Relaxed surfaces of Si2CuGaAs4 (I-4)

Miller indices refer to the conventional cell with roughly a = 5.5 Å, c = 10.9 Å. A slab's termination, or an adsorbate's site, needn't be the most stable one. Unless it was free, the lattice is the bulk crystal's, which may come from another functional.

A (110) slab (12 As, 3 Cu, 3 Ga and 6 Si atoms), relaxed in r2SCAN with the first 8 atoms held:
24
Lattice="6.7292 0 0 -2.1548 6.3749 0 0 0 24.0136" pbc="T T F"
Ga 3.365 0 11.004
As 3.386 2.466 10.993
Si -1.077 3.187 11.004
As -1.12 5.564 11.015
As 0.07 2.351 12.91
Cu 0 0 12.965
Si 2.287 3.187 12.965
As 2.37 5.556 13.02
As 3.323 2.462 6.503
As -1.129 5.832 7.011
Ga 5.263 3.404 7.557
Si 3.047 0.547 7.732
Cu 2.489 2.896 8.777
As 2.305 5.465 8.957
Si 4.505 6.371 9.043
As 0.103 2.374 9.107
As 3.346 2.36 14.905
As -1.017 5.594 14.904
Ga -1.028 3.127 15.009
Si 1.235 6.35 14.965
Si 6.433 0.31 16.353
Cu 1.92 3.435 16.395
As 2.251 5.704 16.958
As -0.066 2.431 17.145

A (100) slab (16 As, 4 Cu, 4 Ga and 8 Si atoms), relaxed in r2SCAN:
32
Lattice="5.5482 0 0 0 10.9345 0 0 0 25.3293" pbc="T T F"
As 1.75 10.287 7.11
As 3.537 1.175 7.219
Si 5.485 0.216 8.533
Si 2.35 2.901 8.604
Cu 0.738 4.573 8.753
Ga 2.465 8.788 8.903
As 4.152 4.043 9.754
As 1.385 6.727 9.788
As 4.417 9.577 9.957
As 1.34 1.332 10.062
Si 2.862 5.414 11.197
Cu 2.784 10.791 11.201
Si 0.081 8.061 11.3
Ga 5.445 2.722 11.361
As 4.266 6.682 12.627
As 1.348 9.578 12.642
As 4.056 1.215 12.702
As 1.426 4.111 12.688
Si 2.693 2.594 14.029
Ga 2.877 8.19 13.968
Cu 5.538 5.324 14.128
Si 5.46 10.881 14.132
As 1.434 6.799 15.267
As 3.905 4.109 15.372
As 1.39 1.26 15.541
As 4.17 9.511 15.575
Ga 0.309 3.321 16.426
Cu 2.036 10.041 16.576
Si 0.424 8.368 16.726
Si 2.837 5.683 16.796
As 4.785 6.642 18.111
As 1.024 4.819 18.219

A (102) slab (24 As, 6 Cu, 6 Ga and 12 Si atoms), relaxed in r2SCAN with the first 16 atoms held:
48
Lattice="5.5482 0 0 0 15.5786 0 0 0 24.0062" pbc="T T F"
Si 2.774 1.919 11.024
Si 2.774 5.813 11.024
As 1.341 7.701 11.008
Ga 2.774 9.708 11.024
As 1.356 11.726 11.03
Cu 2.774 13.603 11.024
As 1.434 15.535 10.964
As 1.418 3.87 11.095
As 4.208 5.77 12.911
As 4.13 1.961 12.977
Cu 0 3.837 12.971
Si 0 7.732 12.971
As 4.192 9.684 13.042
Si 0 11.627 12.971
As 4.115 13.514 12.955
Ga 0 15.521 12.971
As 1.423 7.8 6.591
As 1.143 0.047 6.94
As 1.16 4.051 6.865
As 1.22 11.575 7.099
Cu 2.235 2.062 7.563
Si 2.214 5.911 7.675
Si 2.307 9.586 7.722
Ga 2.395 13.709 7.684
Cu 0.333 7.781 8.813
Si 0.068 0.052 8.998
As 4.072 1.89 9.026
Ga 0.014 3.852 9.001
As 4.247 9.597 9.048
As 4.14 5.975 9.077
Si 5.499 11.667 9.092
As 4.255 13.654 9.199
As 1.476 3.742 14.809
Ga 2.709 5.832 14.886
As 1.353 7.896 14.892
As 1.508 11.531 14.871
Si 2.816 1.766 14.951
Si 2.827 13.563 15.002
As 1.383 15.466 15.018
Cu 3.107 9.596 15.175
Si 5.166 3.847 16.096
Si 4.986 7.907 16.262
Ga 5.115 11.599 16.429
Cu 5.059 15.486 16.414
As 4.06 1.986 16.915
As 4.11 5.806 16.923
As 3.868 13.56 17.065
As 4.105 9.624 17.431

A (121) slab (20 As, 5 Cu, 5 Ga and 10 Si atoms), relaxed in r2SCAN with the first 14 atoms held:
40
Lattice="6.7292 0 0 0.1324 10.3358 0 0 0 25.9002" pbc="T T F"
Cu 6.729 1.489 10.966
As 1.188 5.854 11.307
Si 5.652 5.183 11.571
As 6.791 9.671 11.909
Si 4.574 8.876 12.176
As 5.694 2.979 12.463
Ga 3.365 2.234 12.781
As 4.492 6.664 13.024
Cu 2.287 5.927 13.386
As 3.475 10.292 13.727
Si 1.21 9.621 13.991
As 2.217 3.773 14.329
Si 6.729 2.978 14.596
As 1.252 7.417 14.883
As 2.005 1.309 7.208
As 1.451 3.777 7.512
As 0.373 8.081 7.885
Si 0.187 0.004 7.965
Ga 5.997 3.61 8.531
Cu 5.047 7.606 8.882
As 5.393 1.371 8.95
Si 3.154 0.766 9.256
As 4.543 5.329 9.439
Si 2.299 4.36 9.716
As 3.446 8.855 10.027
Ga 1.082 8.109 10.285
As 2.181 2.262 10.733
Ga 5.66 6.673 15.218
As 6.578 0.757 15.421
Cu 4.27 0.194 15.934
As 5.54 4.356 16.11
Si 3.252 3.677 16.481
As 4.542 8.309 16.738
Si 2.395 7.308 17.039
Ga 1.558 0.499 17.178
As 3.529 1.68 17.67
Cu 0.134 5.221 17.835
As 2.452 5.212 18.073
Si 6.129 7.33 18.198
As 1.249 8.785 18.496

A (211) slab (20 As, 5 Cu, 5 Ga and 10 Si atoms), relaxed in r2SCAN with the first 16 atoms held:
40
Lattice="6.7292 0 0 -0.1324 10.3358 0 0 0 25.9172" pbc="T T F"
Cu 6.597 8.847 10.7
As 4.392 9.626 10.96
Si 5.519 5.153 11.304
As 3.254 5.816 11.588
Si 4.442 1.46 11.909
As 2.225 2.213 12.278
Ga 3.232 8.102 12.514
As 0.903 8.856 12.812
Cu 2.155 4.409 13.119
As -0.05 5.188 13.379
Si 1.077 0.715 13.724
As 5.541 1.378 14.008
Si 6.597 7.358 14.329
As 4.38 8.111 14.698
Ga 5.519 3.664 14.934
As 3.19 4.418 15.232
As 4.477 0.706 7.391
As 3.093 7.416 7.861
Si 6.131 9.721 7.914
As 2.081 3.812 8.219
Ga 5.473 7.459 8.264
Cu 4.086 2.699 8.616
Si 3.218 9.59 8.848
As 1.207 0.077 9.303
Si 2.304 5.781 9.415
Ga 1.209 2.44 10.007
As 0.107 6.57 9.98
As 5.534 2.96 10.412
As 2.312 0.707 15.807
Cu 4.55 10.333 15.801
Si 3.323 6.495 16.309
As 0.943 7.28 16.465
Si 2.215 2.916 16.719
Ga 0.461 9.678 16.894
As 0.032 3.669 17.109
Cu 6.077 5.901 17.503
Si 5.279 2.028 17.805
As 5.222 10.119 18.177
As 3.99 5.846 18.508
As 3.485 3.305 18.7

A (103) slab (32 As, 8 Cu, 8 Ga and 16 Si atoms), relaxed in r2SCAN with the first 22 atoms held:
64
Lattice="10.3367 0 0 2.978 10.6893 0 0 0 26.3252" pbc="T T F"
As 1.498 1.055 11.278
As 2.987 6.4 11.278
Cu 4.381 4.539 11.639
Cu 5.87 9.884 11.639
As 6.577 5.319 11.958
As 8.066 10.663 11.958
Si 8.06 3.514 12.401
Si 9.549 8.859 12.401
As 10.254 4.31 12.852
As 11.743 9.655 12.852
Si 1.403 2.489 13.163
Si 2.892 7.834 13.163
As 3.574 3.372 13.516
As 5.063 8.717 13.516
Ga 5.082 1.464 13.924
Ga 6.571 6.809 13.924
As 7.368 2.299 14.324
As 8.857 7.644 14.324
Cu 8.761 0.439 14.686
Cu 10.25 5.783 14.686
As 0.621 1.219 15.005
As 2.11 6.563 15.005
As 2.083 1.058 7.462
As 3.076 5.818 7.705
Si 10.095 1.023 7.894
As 5.869 0.054 7.991
As 7.518 5.098 8.065
Ga 5.149 4.648 8.424
Ga 6.568 10.062 8.426
Cu 9.009 3.071 8.509
As 11.443 4.399 8.718
As 12.459 9.548 8.795
Cu 10.167 9.113 8.975
Si 3.547 7.591 9.306
Si 2.214 2.395 9.391
As 5.802 8.239 9.802
As 4.42 2.946 9.944
Si 5.913 1.134 10.04
Si 7.388 6.423 10
As 8.074 2.117 10.479
As 9.518 7.445 10.453
Ga 9.54 0.214 10.887
Ga 11.057 5.559 10.851
Si 5.108 10.089 15.41
Si 3.554 4.767 15.454
As 4.305 0.231 15.917
As 5.743 5.58 15.933
Si 7.056 3.638 16.245
Si 8.759 9.032 16.253
As 9.309 4.349 16.389
As 11.029 9.724 16.514
Ga 11.073 2.749 16.921
Ga 2.347 7.921 17.044
Cu 6.255 7.339 17.377
As 4.565 8.989 17.447
As 2.755 3.978 17.557
Si 9.875 6.174 17.573
Si 8.196 0.92 17.771
Cu 3.891 1.555 17.838
As 6.388 2.354 18.105
As 8.364 7.835 18.229
Si 1.905 0.438 18.515
As 11.993 6.057 18.594
As 10.176 1.553 18.914

A (101) slab (24 As, 6 Cu, 6 Ga and 12 Si atoms), relaxed in r2SCAN with the first 24 atoms held:
48
Lattice="6.7292 0 0 -2.1548 10.1096 0 0 0 29.6189" pbc="T T F"
Cu 4.442 4.08 11.417
Cu 0 9.135 11.417
As 1.12 1.05 12.018
As 3.407 6.105 12.018
Ga 5.519 0.547 12.653
Ga 1.077 5.602 12.653
As 4.372 2.64 13.276
As -0.07 7.695 13.276
Si 2.155 2.07 13.89
Si 4.442 7.125 13.89
As 1.056 4.055 14.574
As 3.343 9.11 14.574
Si 5.519 3.592 15.127
Si 1.077 8.647 15.127
As 2.072 0.534 15.694
As 4.359 5.589 15.694
Cu 6.597 0.06 16.364
Cu 2.155 5.115 16.364
As 5.562 2.085 16.965
As 1.12 7.14 16.965
Ga 3.232 1.582 17.601
Ga -1.21 6.637 17.601
As 2.085 3.675 18.224
As 4.372 8.73 18.224
As 1.501 9.523 7.35
As 2.125 7.184 8.172
As 0.017 1.692 8.258
Ga -0.685 9.875 8.328
Si 4.541 0.979 9.015
Si 0.222 6.324 9.267
As 3.439 3.062 9.375
As -1.25 8.016 9.703
Si 1.275 2.546 10.128
Si 3.228 7.679 10.27
As -0.032 4.514 10.707
As 2.2 9.669 10.857
Si -0.088 3.053 18.895
Si 2.147 8.139 18.879
As 5.486 5.057 19.478
As 3.179 0.075 19.589
Si -1.297 9.795 20.116
Si 3.359 4.137 20.181
As 2.104 6.33 20.631
Cu 4.243 1.958 20.66
As -0.11 1.748 20.823
Cu -0.305 6.61 20.987
Ga 4.027 7.41 21.513
As -0.881 8.616 22.181
